Relaxed structures from a DFT study of these cases:
- tricarbonyl(trimethylenemethane)ruthenium adsorbed on a full inhibitor layer of bis(dimethylamino)dimethylsilane (bound by SiMe2(NMe2)2 + H* → SiC4H12N* + C2H7N; 2.0 per nm²) on β-Si3N4(0001) with 6.0 OH and 6.0 NH per nm²
- the reaction [C4H12NSi]* + Ru(tmm)(CO)3 → [C4H12NSi]Ru(tmm)(CO)2* + CO (Ru(tmm)(CO)3 = tricarbonyl(trimethylenemethane)ruthenium) at a full inhibitor layer of bis(dimethylamino)dimethylsilane (bound by SiMe2(NMe2)2 + H* → SiC4H12N* + C2H7N; 2.0 per nm²) on β-Si3N4(0001) with 6.0 OH and 6.0 NH per nm²
- the reaction Ru(tmm)(CO)3 → Ru(tmm)(CO)2* + CO (Ru(tmm)(CO)3 = tricarbonyl(trimethylenemethane)ruthenium) at a full inhibitor layer of bis(dimethylamino)dimethylsilane (bound by SiMe2(NMe2)2 + H* → SiC4H12N* + C2H7N; 2.0 per nm²) on β-Si3N4(0001) with 6.0 OH and 6.0 NH per nm²
- the reaction O-H* + Ru(tmm)(CO)3 → O-Ru(CO)3(tmm·H)* (Ru(tmm)(CO)3 = tricarbonyl(trimethylenemethane)ruthenium) at a full inhibitor layer of bis(dimethylamino)dimethylsilane (bound by SiMe2(NMe2)2 + H* → SiC4H12N* + C2H7N; 2.0 per nm²) on β-Si3N4(0001) with 6.0 OH and 6.0 NH per nm²
- tricarbonyl(trimethylenemethane)ruthenium adsorbed on a full inhibitor layer of bis(dimethylamino)dimethylsilane (bound by SiMe2(NMe2)2 + H* → SiC4H12N* + C2H7N; 2.0 per nm²), less one molecule per cell, on β-Si3N4(0001) with 6.0 OH and 6.0 NH per nm²
- the reaction O-H* + Ru(tmm)(CO)3 → O-Ru(CO)3(tmm·H)* (Ru(tmm)(CO)3 = tricarbonyl(trimethylenemethane)ruthenium) at a full inhibitor layer of bis(dimethylamino)dimethylsilane (bound by SiMe2(NMe2)2 + H* → SiC4H12N* + C2H7N; 2.0 per nm²), less one molecule per cell, on β-Si3N4(0001) with 6.0 OH and 6.0 NH per nm²
- the reaction Ru(tmm)(CO)3 → Ru(tmm)(CO)2* + CO (Ru(tmm)(CO)3 = tricarbonyl(trimethylenemethane)ruthenium) at a full inhibitor layer of bis(dimethylamino)dimethylsilane (bound by SiMe2(NMe2)2 + H* → SiC4H12N* + C2H7N; 2.0 per nm²), less one molecule per cell, on β-Si3N4(0001) with 6.0 OH and 6.0 NH per nm²
- the reaction [C4H12NSi]* + Ru(tmm)(CO)3 → [C4H12NSi]Ru(tmm)(CO)2* + CO (Ru(tmm)(CO)3 = tricarbonyl(trimethylenemethane)ruthenium) at a full inhibitor layer of bis(dimethylamino)dimethylsilane (bound by SiMe2(NMe2)2 + H* → SiC4H12N* + C2H7N; 2.0 per nm²), less one molecule per cell, on β-Si3N4(0001) with 6.0 OH and 6.0 NH per nm²

They can include metastable forms and reference structures, such as a clean host or a free molecule. Learned potentials proposed many of the starting structures, and made any amorphous part.

A slab (C15H64N62O12RuSi47), relaxed in r2SCAN+rVV10 with the first 60 atoms held:
201
Lattice="13.1581 0 0 -6.5791 11.3953 0 0 0 32.5" pbc="T T F"
H 10.907 0.976 6
H 6.859 1.361 6
H 1.971 1.461 6
H 4.328 4.775 6
H 0.28 5.159 6
H 8.55 5.26 6
H -2.251 8.573 6
H 6.859 8.958 6
H 1.971 9.058 6
H 4.546 1.866 6.36
H -0.657 2.727 6.36
H 9.269 3.005 6.359
H -2.033 5.664 6.36
H 5.922 6.525 6.36
H 2.689 6.803 6.359
H 4.546 9.463 6.36
H -0.657 10.323 6.36
H -3.89 10.602 6.359
N 8.772 0 7.197
Si 10.487 0.212 7.197
Si 7.731 1.379 7.197
Si 1.52 2.207 7.197
N -0.203 2.392 7.197
N 4.609 2.426 7.197
N 8.752 2.779 7.197
N 2.193 3.798 7.197
Si 3.908 4.011 7.197
Si 1.152 5.177 7.197
Si 8.099 6.006 7.197
N -1.97 6.225 7.197
N 6.376 6.191 7.197
N 2.173 6.577 7.197
N -4.386 7.597 7.197
Si -2.672 7.809 7.197
Si 7.731 8.975 7.197
Si 1.52 9.804 7.197
N -0.203 9.989 7.197
N 4.609 10.023 7.197
N -4.406 10.375 7.197
N 4.386 0 8.649
N 10.985 1.02 8.649
N 1.97 1.372 8.649
N 6.783 1.406 8.649
Si 5.059 1.591 8.649
Si -1.152 2.42 8.649
Si 9.251 3.586 8.649
N -2.193 3.799 8.649
N 4.406 4.818 8.649
N 0.203 5.205 8.649
N 8.549 5.171 8.649
Si -1.52 5.389 8.649
Si 5.427 6.218 8.649
Si 2.672 7.384 8.649
N 4.386 7.597 8.649
N -2.173 8.617 8.649
N 1.97 8.969 8.649
N 6.782 9.003 8.649
Si 5.059 9.188 8.649
Si -1.152 10.017 8.649
Si -3.908 11.183 8.649
N 8.772 0.003 10.119
Si 10.492 0.202 10.111
Si 7.737 1.39 10.096
Si 1.505 2.208 10.095
N -0.223 2.387 10.102
N 4.612 2.41 10.101
N 8.767 2.787 10.095
N 2.189 3.798 10.116
Si 3.909 3.998 10.1
Si 1.16 5.189 10.098
Si 8.088 6.007 10.093
N -1.961 6.208 10.103
N 6.362 6.189 10.097
N 2.184 6.589 10.095
N -4.386 7.598 10.119
Si -2.667 7.795 10.099
Si 7.739 8.987 10.095
Si 1.51 9.808 10.096
N -0.218 9.991 10.099
N 4.619 10.01 10.102
N -4.394 10.386 10.095
N 1.965 1.38 11.538
N 6.792 1.429 11.542
N 0.221 5.223 11.55
N 8.562 5.179 11.53
N 1.978 8.983 11.537
N 6.799 9.021 11.546
N 10.983 0.993 11.581
Si 5.071 1.587 11.567
Si -1.157 2.394 11.573
Si 9.251 3.599 11.552
N 4.399 4.798 11.552
Si -1.496 5.377 11.565
Si 5.423 6.193 11.564
Si 2.671 7.401 11.554
N -2.175 8.6 11.555
Si 5.079 9.177 11.561
Si -1.158 10.003 11.564
Si -3.914 11.198 11.556
N -2.189 3.79 11.668
N 4.391 7.59 11.661
N -2.196 11.392 11.665
N -0.142 2.389 12.939
N 6.454 6.18 12.917
N -0.146 9.972 12.929
Si 7.714 1.34 13.009
Si 1.542 2.215 13.003
N 4.569 2.452 12.983
N 8.751 2.721 12.954
Si 3.898 4.037 13.027
Si 1.152 5.148 13.016
Si 8.131 6.001 12.998
N -1.991 6.242 12.98
N 2.174 6.531 12.953
Si -2.673 7.815 13.005
Si 7.727 8.924 13.009
Si 1.535 9.807 13.003
N 4.574 10.029 12.982
N -4.409 10.316 12.959
Si 10.477 0.215 13.051
N 2.198 3.793 13.148
N 2.193 11.388 13.145
N -4.368 7.581 13.15
H 4.073 1.829 13.624
H 9.529 2.647 13.604
H -2.48 5.616 13.621
H 2.944 6.464 13.615
H 4.062 9.39 13.592
H -3.622 10.231 13.6
H -0.579 2.769 13.77
H 5.994 6.468 13.771
H -0.606 10.241 13.79
H 5.967 1.958 14.138
H 1.88 0.409 14.163
H 8.455 4.221 14.201
H -0.535 5.791 14.234
H 6 9.495 14.18
O 2.073 1.356 14.293
O 6.724 1.365 14.302
O 4.371 4.949 14.278
O 0.205 5.17 14.346
O 8.675 5.165 14.297
H 1.845 8.048 14.268
O -2.2 8.717 14.307
O 6.762 8.906 14.323
O 2.064 8.993 14.323
O 10.94 1.022 14.39
H -2.667 8.485 15.115
H 6.574 11.184 15.494
H -2.106 3.726 15.578
H 4.517 9.901 15.577
H 8.439 0.495 15.895
H 3.728 7.358 15.939
Si 10.75 1.35 16.014
H -0.548 3.006 15.969
Si 4.318 4.966 15.951
H 2.26 6.376 16.016
H 6.731 4.386 16.099
H 8.455 2.222 16.197
C -1.606 3.005 16.236
H 6.492 6.12 16.161
H 4.003 1.503 16.267
C 8.954 1.282 16.446
H 1.786 2.577 16.377
C 3.288 6.458 16.379
C 6.08 5.165 16.5
C 13.033 0.002 16.562
H 5.439 2.471 16.639
N 3.631 3.554 16.601
H 1.667 4.317 16.631
C 4.399 10.158 16.633
H 0.367 0.944 16.792
N 11.6 0.072 16.93
C 4.38 2.341 16.869
C 2.22 3.424 16.921
H 3.337 10.177 16.863
H 6.935 10.602 17.134
H 4.879 9.379 17.223
H -1.693 3.387 17.252
H 8.81 1.107 17.512
H 3.241 6.608 17.46
H 6.156 5.137 17.589
H 4.298 2.052 17.924
H 2.074 3.256 17.992
H 3.09 9.618 19.029
Ru 11.451 0.503 19.204
C 10.4 2.054 19.234
H 5.533 9.07 19.187
C -0.075 1.403 19.398
O 9.753 2.996 19.401
O 0.915 1.916 19.697
C 3.257 10.41 19.75
C 5.626 9.883 19.899
H 2.366 10.847 20.184
H 6.562 9.922 20.443
C 4.447 10.371 20.538
C 11.237 0.15 21.34
H 10.377 0.633 21.785
H 12.162 0.236 21.898
O 9.612 5.383 23.92
C -2.927 6.048 24.584

A slab (C14H64N62O11RuSi47), relaxed in r2SCAN+rVV10 with the first 60 atoms held:
199
Lattice="13.1581 0 0 -6.5791 11.3953 0 0 0 32.5" pbc="T T F"
H 10.907 0.976 6
H 6.859 1.361 6
H 1.971 1.461 6
H 4.328 4.775 6
H 0.28 5.159 6
H 8.55 5.26 6
H -2.251 8.573 6
H 6.859 8.958 6
H 1.971 9.058 6
H 4.546 1.866 6.36
H -0.657 2.727 6.36
H 9.269 3.005 6.359
H -2.033 5.664 6.36
H 5.922 6.525 6.36
H 2.689 6.803 6.359
H 4.546 9.463 6.36
H -0.657 10.323 6.36
H -3.89 10.602 6.359
N 8.772 0 7.197
Si 10.487 0.212 7.197
Si 7.731 1.379 7.197
Si 1.52 2.207 7.197
N -0.203 2.392 7.197
N 4.609 2.426 7.197
N 8.752 2.779 7.197
N 2.193 3.798 7.197
Si 3.908 4.011 7.197
Si 1.152 5.177 7.197
Si 8.099 6.006 7.197
N -1.97 6.225 7.197
N 6.376 6.191 7.197
N 2.173 6.577 7.197
N -4.386 7.597 7.197
Si -2.672 7.809 7.197
Si 7.731 8.975 7.197
Si 1.52 9.804 7.197
N -0.203 9.989 7.197
N 4.609 10.023 7.197
N -4.406 10.375 7.197
N 4.386 0 8.649
N 10.985 1.02 8.649
N 1.97 1.372 8.649
N 6.783 1.406 8.649
Si 5.059 1.591 8.649
Si -1.152 2.42 8.649
Si 9.251 3.586 8.649
N -2.193 3.799 8.649
N 4.406 4.818 8.649
N 0.203 5.205 8.649
N 8.549 5.171 8.649
Si -1.52 5.389 8.649
Si 5.427 6.218 8.649
Si 2.672 7.384 8.649
N 4.386 7.597 8.649
N -2.173 8.617 8.649
N 1.97 8.969 8.649
N 6.782 9.003 8.649
Si 5.059 9.188 8.649
Si -1.152 10.017 8.649
Si -3.908 11.183 8.649
N 8.771 0.003 10.119
Si 10.491 0.202 10.109
Si 7.737 1.39 10.097
Si 1.506 2.208 10.095
N -0.222 2.387 10.102
N 4.613 2.41 10.102
N 8.767 2.787 10.094
N 2.189 3.798 10.117
Si 3.909 3.998 10.102
Si 1.16 5.189 10.098
Si 8.087 6.007 10.094
N -1.961 6.209 10.103
N 6.362 6.189 10.098
N 2.184 6.589 10.094
N -4.387 7.597 10.119
Si -2.667 7.795 10.099
Si 7.739 8.987 10.095
Si 1.51 9.808 10.095
N -0.218 9.991 10.1
N 4.619 10.01 10.101
N -4.394 10.386 10.096
N 1.965 1.38 11.538
N 6.792 1.428 11.544
N 0.221 5.224 11.549
N 8.561 5.179 11.531
N 1.977 8.983 11.537
N 6.8 9.02 11.546
N 10.982 0.994 11.578
Si 5.072 1.588 11.569
Si -1.157 2.394 11.572
Si 9.251 3.598 11.552
N 4.399 4.799 11.555
Si -1.496 5.377 11.565
Si 5.422 6.193 11.564
Si 2.671 7.402 11.552
N -2.176 8.6 11.555
Si 5.08 9.177 11.56
Si -1.158 10.003 11.565
Si -3.915 11.197 11.557
N -2.189 3.79 11.668
N 4.391 7.59 11.66
N -2.197 11.393 11.666
N -0.141 2.389 12.936
N 6.452 6.178 12.918
N -0.147 9.974 12.929
Si 10.476 0.215 13.047
Si 7.715 1.338 13.011
Si 1.543 2.216 13.003
N 4.571 2.453 12.986
N 8.752 2.721 12.954
Si 3.899 4.038 13.031
Si 1.152 5.15 13.015
Si 8.129 6 12.999
N -1.993 6.241 12.98
N 2.175 6.531 12.95
Si -2.675 7.814 13.006
Si 7.726 8.924 13.01
Si 1.534 9.807 13.003
N 4.574 10.029 12.98
N -4.411 10.316 12.96
N 2.194 11.386 13.146
N 2.198 3.794 13.15
N -4.369 7.58 13.152
H 4.079 1.83 13.627
H 9.533 2.642 13.6
H -2.483 5.616 13.62
H 2.943 6.467 13.615
H 4.06 9.389 13.585
H -3.624 10.231 13.602
H -0.576 2.777 13.764
H 5.993 6.462 13.774
H -0.608 10.237 13.791
H 1.882 0.415 14.171
H 5.978 1.956 14.158
H 8.459 4.212 14.185
H -0.536 5.795 14.226
H 5.996 9.489 14.185
O 2.075 1.362 14.297
O 6.734 1.359 14.31
O 4.368 4.945 14.289
O 0.205 5.176 14.343
O 8.669 5.157 14.297
H 1.837 8.045 14.264
O -2.2 8.717 14.307
O 6.76 8.9 14.324
O 2.06 8.989 14.322
O 10.937 1.03 14.381
H -2.659 8.48 15.118
H 6.567 11.207 15.437
H -1.972 3.729 15.504
H 4.444 9.967 15.521
H -0.438 2.965 15.9
H 3.517 7.354 15.92
Si 10.795 1.386 16.002
Si 4.286 5.015 15.959
H 2.123 6.268 15.975
H 8.459 0.572 16.076
H 8.527 2.322 16.08
H 6.748 4.663 16.149
H 6.343 6.368 16.131
H 4.191 1.559 16.226
C -1.492 3.011 16.179
C 3.136 6.424 16.354
C 13.046 -0.001 16.511
C 9.009 1.424 16.476
H 1.909 2.509 16.46
C 6.02 5.392 16.508
H 5.58 2.602 16.577
C 4.405 10.176 16.593
N 3.711 3.573 16.656
H 0.397 0.929 16.755
C 4.541 2.399 16.843
H 1.716 4.224 16.831
N 11.62 0.08 16.905
H 3.362 10.174 16.899
C 2.327 3.344 17.032
H 4.935 9.378 17.111
H 6.945 10.578 17.054
H -1.553 3.431 17.18
H 3.063 6.576 17.434
H 8.895 1.436 17.559
H 6.083 5.422 17.598
H 4.521 2.066 17.889
H 2.247 3.103 18.098
H 2.645 10.078 18.93
Ru 11.488 0.472 19.191
C 10.801 2.211 19.241
H 4.871 8.959 19.159
C 0.127 0.973 19.402
O 10.353 3.259 19.435
O 1.215 1.25 19.667
C 2.974 10.802 19.667
C 5.139 9.721 19.881
H 8.779 0.044 20.078
H 6.039 9.53 20.454
C 4.093 10.476 20.491
C 11.133 0.162 21.316
H 10.401 0.836 21.745
H 12.034 0.02 21.901
